Mg2Zn2HfN4 (P-42m)

This crystal was modelled from Mg4ZrN4 (P-43m; itself a randomly generated crystal) by replacing 50% of the Mg by Zn in an ordered pattern, then replacing Zr by Hf.

We optimised the atoms and lattice with plane-wave PBE in VASP, keeping the symmetry. We then ran the hybrid HSEsol (VASP) and SCAN (GPAW) on the result. For comparison we relaxed it with the machine-learned potential PET-OMat-S.

The HSEsol k-mesh misses a band edge, which was reached by a step of 0.23 eV along the PBE bands.

Property | Method and value
Band gap (eV) | PBE gives 1.48, HSEsol gives 2.58, SCAN gives 1.84
Formation energy (eV/atom) | PBE gives −0.512, PET-OMat-S gives −0.558
Volume per atom (Å³) | PBE gives 12.96, PET-OMat-S gives 12.97
Mean static permittivity | PBE gives 13.0
Bulk modulus (GPa) | PBE gives 140, PET-OMat-S gives 139
Harmonic-mean electron mass (m_e) | PBE gives 0.254
Mean electronic permittivity | PBE gives 6.47
Shear modulus (GPa) | PBE gives 71, PET-OMat-S gives 69
Highest TO phonon at Γ (cm⁻¹) | PBE gives 681, PET-OMat-S gives 686

In PBE the gap is indirect; the valence edge is mainly N p.

At 0 K, PBE finds no imaginary vibration at the zone centre.

data_Mg2Zn2HfN4
_symmetry_space_group_name_H-M 'P-42m'
_symmetry_Int_Tables_number 111
_cell_length_a 4.856
_cell_length_b 4.856
_cell_length_c 4.946
_cell_angle_alpha 90
_cell_angle_beta 90
_cell_angle_gamma 90
loop_
_atom_site_label
_atom_site_fract_x
_atom_site_fract_y
_atom_site_fract_z
N1 0.2474 0.2474 0.7505
Zn1 0 0.5 0
Mg1 0 0 0.5
Mg2 0 0 0
Hf1 0.5 0.5 0.5

Hf has 4 N at 2.13 Å.

Computing times, on virtual CPUs of a shared server
Method | k-points | One run
PBE (VASP) | 5×5×5 | not given
SCAN (GPAW) | 5×5×5 | 7.9 min on 2 CPUs
HSEsol (VASP) | 3×3×3 | not given
PET-OMat-S | n/a | under 1 s on 1 CPU
One run is the wall time to compute the 9-atom cell from scratch, at fixed geometry with those k-points, plus any analysis of its bands, orbitals and charges, which differs between methods.